Relaxed surfaces of TcTi2O6 (P42/mnm)

Miller indices refer to the conventional cell with roughly a = 4.6 Å, c = 9.0 Å. A slab's termination, or an adsorbate's site, needn't be the most stable one. Unless it was free, the lattice is the bulk crystal's, which may come from another functional.

A (100) slab with CO added as an adsorbate (1 C, 49 O, 8 Tc and 16 Ti atoms), relaxed in r2SCAN+U with the first 24 atoms held:
74
Lattice="-9.24 0 0 -4.62 -9.01 0 0 0 23.4493" pbc="T T F"
O -9.944 -7.474 6.06
O -5.323 -7.474 6.059
O -9.938 -4.505 6.066
O -5.319 -4.504 6.067
O -9.94 -1.535 6.059
O -5.32 -1.535 6.06
Tc -4.698 -9.009 7.034
Ti -9.435 -5.992 7.028
Ti -4.815 -5.99 7.028
Ti -9.436 -3.019 7.03
Ti -4.815 -3.017 7.031
Tc -4.697 0.001 7.035
O -12.861 -7.448 7.842
O -8.24 -7.447 7.841
O -8.26 -4.505 7.832
O -3.64 -4.505 7.831
O -8.244 -1.563 7.844
O -3.623 -1.563 7.844
O -10.644 -6.024 8.427
O -6.024 -6.023 8.427
O -10.644 -2.985 8.428
O -6.024 -2.985 8.429
O -5.994 -0.002 8.434
O -1.374 -0.002 8.433
Ti -11.675 -7.502 9.296
Ti -7.056 -7.497 9.294
Tc -7.012 -4.501 9.313
Tc -2.394 -4.505 9.308
Ti -7.058 -1.512 9.3
Ti -2.433 -1.51 9.296
O -7.878 -9.009 10.146
O -7.884 -0.001 10.149
O -7.902 -6.04 10.202
O -3.281 -6.043 10.201
O -7.903 -2.967 10.206
O -3.279 -2.969 10.202
O -10.209 -7.481 10.746
O -5.594 -7.472 10.742
O -10.194 -4.504 10.8
O -5.567 -4.494 10.803
O -5.583 -1.536 10.75
O -0.975 -1.535 10.751
Tc -4.712 -9.004 11.642
Ti -9.373 -6.018 11.636
Ti -4.755 -6.001 11.633
Tc -4.687 -0.01 11.648
Ti -9.378 -2.993 11.661
Ti -4.717 -2.968 11.669
O -12.96 -7.488 12.519
O -8.338 -7.482 12.516
O -8.31 -4.508 12.514
O -3.686 -4.515 12.508
O -8.346 -1.519 12.526
O -3.691 -1.519 12.536
O -5.962 -8.99 13.119
O -10.56 -6.073 13.101
O -5.94 -6.062 13.098
O -10.562 -2.966 13.11
O -5.93 -2.944 13.109
O -5.948 -0.005 13.119
Ti -11.75 -7.53 13.907
Ti -7.134 -7.514 13.904
Tc -7.01 -4.503 13.907
Tc -2.402 -4.523 13.908
Ti -7.119 -1.489 13.907
Ti -2.464 -1.487 14.001
O -7.68 -8.99 14.878
O -12.253 -6.057 14.895
O -7.628 -6.034 14.893
O -7.642 -2.964 14.889
O -3.079 -2.996 14.873
O -7.638 -0.009 14.877
C -0.886 -1.502 15.844
O -9.676 -1.513 16.871

A (100) slab with CO added as an adsorbate (1 C, 49 O, 8 Tc and 16 Ti atoms), relaxed in r2SCAN+U with the first 24 atoms held:
74
Lattice="-9.24 0 0 -4.62 -9.01 0 0 0 23.4493" pbc="T T F"
O -9.944 -7.474 6.06
O -5.323 -7.474 6.059
O -9.938 -4.505 6.066
O -5.319 -4.504 6.067
O -9.94 -1.535 6.059
O -5.32 -1.535 6.06
Tc -4.698 -9.009 7.034
Ti -9.435 -5.992 7.028
Ti -4.815 -5.99 7.028
Ti -9.436 -3.019 7.03
Ti -4.815 -3.017 7.031
Tc -4.697 0.001 7.035
O -12.861 -7.448 7.842
O -8.24 -7.447 7.841
O -8.26 -4.505 7.832
O -3.64 -4.505 7.831
O -8.244 -1.563 7.844
O -3.623 -1.563 7.844
O -10.644 -6.024 8.427
O -6.024 -6.023 8.427
O -10.644 -2.985 8.428
O -6.024 -2.985 8.429
O -5.994 -0.002 8.434
O -1.374 -0.002 8.433
Ti -11.678 -7.5 9.289
Ti -7.05 -7.493 9.305
Tc -7.015 -4.504 9.311
Tc -2.394 -4.504 9.309
Ti -7.05 -1.513 9.305
Ti -2.437 -1.507 9.291
O -7.885 -9.009 10.141
O -7.885 0.001 10.141
O -7.909 -6.038 10.203
O -3.28 -6.04 10.202
O -7.909 -2.971 10.204
O -3.281 -2.969 10.202
O -10.219 -7.472 10.746
O -5.593 -7.462 10.744
O -5.591 -1.548 10.745
O -0.979 -1.538 10.748
O -10.198 -4.504 10.81
O -5.576 -4.504 10.804
Tc -4.715 -8.999 11.622
Ti -9.37 -6.018 11.648
Ti -9.371 -2.989 11.649
Tc -4.715 -0.008 11.623
Ti -4.709 -5.98 11.671
Ti -4.714 -3.024 11.671
O -12.954 -7.497 12.507
O -8.339 -7.493 12.509
O -8.314 -4.507 12.516
O -3.685 -4.507 12.529
O -8.338 -1.515 12.51
O -3.714 -1.513 12.508
O -5.958 -9.005 13.108
O -10.554 -6.079 13.116
O -5.93 -6.07 13.109
O -10.55 -2.931 13.121
O -5.929 -2.94 13.112
O -5.957 -0.005 13.109
Ti -11.757 -7.539 13.903
Ti -7.129 -7.515 13.901
Tc -7.002 -4.505 13.898
Ti -7.13 -1.494 13.904
Ti -2.517 -1.472 13.906
Tc -11.545 -4.505 14.007
O -7.632 -8.999 14.876
O -12.304 -6.068 14.873
O -7.65 -6.034 14.876
O -7.654 -2.976 14.876
O -3.07 -2.943 14.872
O -7.634 -0.011 14.876
C -10.229 -4.503 15.661
O -9.701 -4.504 16.652

A (100) slab with H2O added as an adsorbate (2 H, 49 O, 8 Tc and 16 Ti atoms), relaxed in r2SCAN+U with the first 24 atoms held:
75
Lattice="-9.24 0 0 -4.62 -9.01 0 0 0 23.4493" pbc="T T F"
O -9.944 -7.474 6.06
O -5.323 -7.474 6.059
O -9.938 -4.505 6.066
O -5.319 -4.504 6.067
O -9.94 -1.535 6.059
O -5.32 -1.535 6.06
Tc -4.698 -9.009 7.034
Ti -9.435 -5.992 7.028
Ti -4.815 -5.99 7.028
Ti -9.436 -3.019 7.03
Ti -4.815 -3.017 7.031
Tc -4.697 0.001 7.035
O -12.861 -7.448 7.842
O -8.24 -7.447 7.841
O -8.26 -4.505 7.832
O -3.64 -4.505 7.831
O -8.244 -1.563 7.844
O -3.623 -1.563 7.844
O -10.644 -6.024 8.427
O -6.024 -6.023 8.427
O -10.644 -2.985 8.428
O -6.024 -2.985 8.429
O -5.994 -0.002 8.434
O -1.374 -0.002 8.433
Ti -11.679 -7.495 9.293
Ti -7.054 -7.504 9.298
Tc -7.016 -4.506 9.306
Tc -2.39 -4.499 9.315
Ti -7.051 -1.508 9.293
Ti -2.437 -1.514 9.304
O -7.878 0 10.15
O -3.265 -0.001 10.147
O -7.901 -6.043 10.2
O -3.284 -6.039 10.201
O -7.895 -2.969 10.205
O -3.284 -2.966 10.202
O -10.219 -7.465 10.739
O -5.587 -7.491 10.747
O -5.599 -1.531 10.748
O -10.187 -4.483 10.805
O -5.573 -4.511 10.789
O -0.959 -1.538 10.762
Tc -9.339 -8.995 11.636
Ti -9.389 -5.982 11.621
Ti -4.758 -6.024 11.63
Ti -4.772 -2.996 11.654
Ti -9.297 -2.943 11.694
Tc -0.052 -0.017 11.658
O -12.96 -7.477 12.513
O -8.345 -7.482 12.512
O -8.307 -4.517 12.505
O -3.695 -4.51 12.507
O -3.727 -1.518 12.511
O -8.296 -1.52 12.558
O -10.587 -8.967 13.112
O -5.951 -6.083 13.095
O -10.565 -6.05 13.101
O -5.953 -2.991 13.088
O -10.544 -2.944 13.127
O -1.324 -0.006 13.135
Ti -11.759 -7.514 13.901
Ti -7.142 -7.528 13.898
Tc -7.028 -4.532 13.906
Tc -2.402 -4.507 13.902
Ti -2.483 -1.493 13.864
Ti -7.029 -1.485 14.091
O -12.3 -8.979 14.882
O -7.64 -6.069 14.897
O -12.262 -6.028 14.889
O -7.692 -3.008 14.874
O -3.076 -2.949 14.871
O -3.073 -0.026 14.853
H -4.748 -2.251 15.384
O -5.373 -1.497 15.442
H -4.773 -0.726 15.389

A (100) slab with H2O added as an adsorbate (2 H, 49 O, 8 Tc and 16 Ti atoms), relaxed in r2SCAN+U with the first 24 atoms held:
75
Lattice="-9.24 0 0 -4.62 -9.01 0 0 0 23.4493" pbc="T T F"
O -9.944 -7.474 6.06
O -5.323 -7.474 6.059
O -9.938 -4.505 6.066
O -5.319 -4.504 6.067
O -9.94 -1.535 6.059
O -5.32 -1.535 6.06
Tc -4.698 -9.009 7.034
Ti -9.435 -5.992 7.028
Ti -4.815 -5.99 7.028
Ti -9.436 -3.019 7.03
Ti -4.815 -3.017 7.031
Tc -4.697 0.001 7.035
O -12.861 -7.448 7.842
O -8.24 -7.447 7.841
O -8.26 -4.505 7.832
O -3.64 -4.505 7.831
O -8.244 -1.563 7.844
O -3.623 -1.563 7.844
O -10.644 -6.024 8.427
O -6.024 -6.023 8.427
O -10.644 -2.985 8.428
O -6.024 -2.985 8.429
O -5.994 -0.002 8.434
O -1.374 -0.002 8.433
Ti -11.681 -7.483 9.332
Ti -7.083 -7.472 9.315
Tc -7.02 -4.493 9.308
Tc -2.386 -4.519 9.303
Ti -7.067 -1.498 9.288
Ti -2.376 -1.459 9.271
O -7.905 -9.009 10.129
O -7.897 -0.001 10.138
O -7.914 -6.029 10.201
O -3.309 -6.03 10.192
O -7.919 -2.965 10.19
O -3.302 -2.973 10.18
O -0.994 -1.548 10.746
O -10.235 -7.454 10.753
O -5.619 -7.474 10.751
O -10.216 -4.498 10.812
O -5.612 -4.48 10.843
O -5.636 -1.562 10.786
Ti -4.648 -2.995 11.493
Tc -9.359 -8.986 11.631
Tc -0.108 -0.018 11.623
Ti -9.321 -5.953 11.707
Ti -4.799 -6.032 11.709
Ti -9.313 -3.046 11.708
O -12.966 -7.489 12.505
O -8.344 -7.502 12.494
O -8.324 -4.488 12.509
O -3.694 -4.514 12.488
O -8.317 -1.516 12.496
O -3.708 -1.505 12.467
O -10.586 -8.992 13.141
O -10.553 -6.057 13.121
O -5.966 -6.101 13.137
O -1.346 -0.019 13.106
O -10.55 -2.936 13.16
O -5.72 -2.909 13.349
Ti -11.76 -7.505 13.906
Ti -7.172 -7.53 13.935
Tc -2.412 -4.514 13.896
Ti -2.517 -1.482 13.869
H -4.939 -2.882 13.95
Ti -7.194 -1.432 13.971
Tc -6.912 -4.54 14.163
O -7.807 -6.101 14.847
O -3.248 -2.975 14.764
O -7.733 -2.903 14.848
O -12.321 -8.967 14.894
O -12.244 -6.034 14.894
O -3.039 -0.038 14.868
O -5.644 -4.659 15.567
H -4.924 -4.013 15.618

A (100) slab with H2O added as an adsorbate (2 H, 49 O, 8 Tc and 16 Ti atoms), relaxed in r2SCAN+U with the first 24 atoms held:
75
Lattice="-9.24 0 0 -4.62 -9.01 0 0 0 23.4493" pbc="T T F"
O -9.944 -7.474 6.06
O -5.323 -7.474 6.059
O -9.938 -4.505 6.066
O -5.319 -4.504 6.067
O -9.94 -1.535 6.059
O -5.32 -1.535 6.06
Tc -4.698 -9.009 7.034
Ti -9.435 -5.992 7.028
Ti -4.815 -5.99 7.028
Ti -9.436 -3.019 7.03
Ti -4.815 -3.017 7.031
Tc -4.697 0.001 7.035
O -12.861 -7.448 7.842
O -8.24 -7.447 7.841
O -8.26 -4.505 7.832
O -3.64 -4.505 7.831
O -8.244 -1.563 7.844
O -3.623 -1.563 7.844
O -10.644 -6.024 8.427
O -6.024 -6.023 8.427
O -10.644 -2.985 8.428
O -6.024 -2.985 8.429
O -5.994 -0.002 8.434
O -1.374 -0.002 8.433
Ti -11.678 -7.501 9.29
Ti -7.05 -7.494 9.306
Tc -7.013 -4.504 9.312
Tc -2.395 -4.504 9.308
Ti -7.05 -1.512 9.305
Ti -2.436 -1.505 9.292
O -12.506 -9.007 10.141
O -3.266 -0.001 10.141
O -7.909 -6.039 10.198
O -3.281 -6.039 10.207
O -7.91 -2.97 10.199
O -3.281 -2.971 10.207
O -10.218 -7.48 10.738
O -0.978 -1.529 10.739
O -5.596 -7.453 10.75
O -10.199 -4.504 10.805
O -5.578 -4.504 10.818
O -5.595 -1.556 10.751
Tc -4.718 -8.991 11.625
Ti -9.376 -6.023 11.638
Ti -9.377 -2.984 11.638
Tc -4.717 -0.016 11.625
Ti -4.7 -5.98 11.678
Ti -4.704 -3.024 11.678
O -12.957 -7.492 12.514
O -8.335 -7.501 12.499
O -8.31 -4.507 12.499
O -3.69 -4.507 12.548
O -8.336 -1.508 12.501
O -3.717 -1.517 12.515
O -5.96 -8.995 13.11
O -10.548 -6.094 13.1
O -5.925 -6.072 13.136
O -10.544 -2.916 13.104
O -5.923 -2.938 13.139
O -5.959 -0.016 13.111
Ti -11.755 -7.53 13.916
Ti -7.14 -7.523 13.896
Tc -6.994 -4.504 13.869
Ti -7.141 -1.485 13.899
Ti -2.514 -1.48 13.919
Tc -11.521 -4.505 13.995
O -7.64 -8.988 14.877
O -12.254 -6.069 14.879
O -7.725 -6.022 14.853
O -7.727 -2.988 14.853
O -3.018 -2.941 14.879
O -7.642 -0.022 14.877
H -9.326 -5.272 15.324
H -9.324 -3.737 15.322
O -9.939 -4.504 15.408

A (100) slab (48 O, 8 Tc and 16 Ti atoms), relaxed in r2SCAN+U with the first 24 atoms held:
72
Lattice="-9.24 0 0 -4.62 -9.01 0 0 0 23.4493" pbc="T T F"
O -9.944 -7.474 6.06
O -5.323 -7.474 6.059
O -9.938 -4.505 6.066
O -5.319 -4.504 6.067
O -9.94 -1.535 6.059
O -5.32 -1.535 6.06
Tc -4.698 -9.009 7.034
Ti -9.435 -5.992 7.028
Ti -4.815 -5.99 7.028
Ti -9.436 -3.019 7.03
Ti -4.815 -3.017 7.031
Tc -4.697 0.001 7.035
O -12.861 -7.448 7.842
O -8.24 -7.447 7.841
O -8.26 -4.505 7.832
O -3.64 -4.505 7.831
O -8.244 -1.563 7.844
O -3.623 -1.563 7.844
O -10.644 -6.024 8.427
O -6.024 -6.023 8.427
O -10.644 -2.985 8.428
O -6.024 -2.985 8.429
O -5.994 -0.002 8.434
O -1.374 -0.002 8.433
Ti -11.677 -7.497 9.297
Ti -7.056 -7.498 9.297
Tc -7.014 -4.503 9.31
Tc -2.394 -4.504 9.31
Ti -7.055 -1.509 9.297
Ti -2.435 -1.509 9.298
O -12.502 -9.009 10.146
O -3.262 0.001 10.146
O -7.9 -6.041 10.202
O -3.281 -6.041 10.203
O -7.901 -2.968 10.203
O -3.282 -2.968 10.203
O -10.211 -7.474 10.746
O -5.592 -7.473 10.747
O -5.591 -1.536 10.748
O -0.971 -1.535 10.747
O -10.191 -4.504 10.803
O -5.572 -4.504 10.805
Tc -9.324 -9.009 11.641
Tc -4.704 -9.008 11.64
Ti -9.365 -6.015 11.652
Ti -4.744 -6.014 11.654
Ti -9.366 -2.992 11.653
Ti -4.746 -2.992 11.655
O -12.955 -7.489 12.523
O -8.334 -7.49 12.521
O -8.304 -4.507 12.516
O -3.685 -4.507 12.518
O -8.334 -1.519 12.523
O -3.715 -1.52 12.524
O -10.554 -6.067 13.103
O -5.933 -6.068 13.107
O -10.551 -2.943 13.107
O -5.93 -2.943 13.111
O -5.949 0.001 13.119
O -1.33 -0.001 13.119
Ti -11.744 -7.523 13.919
Ti -7.125 -7.523 13.92
Tc -7.009 -4.504 13.915
Tc -2.388 -4.504 13.915
Ti -7.126 -1.486 13.923
Ti -2.504 -1.486 13.922
O -12.248 -6.041 14.891
O -7.633 -6.04 14.889
O -7.637 -2.969 14.889
O -3.012 -2.969 14.891
O -7.628 0 14.884
O -3.008 0.001 14.884
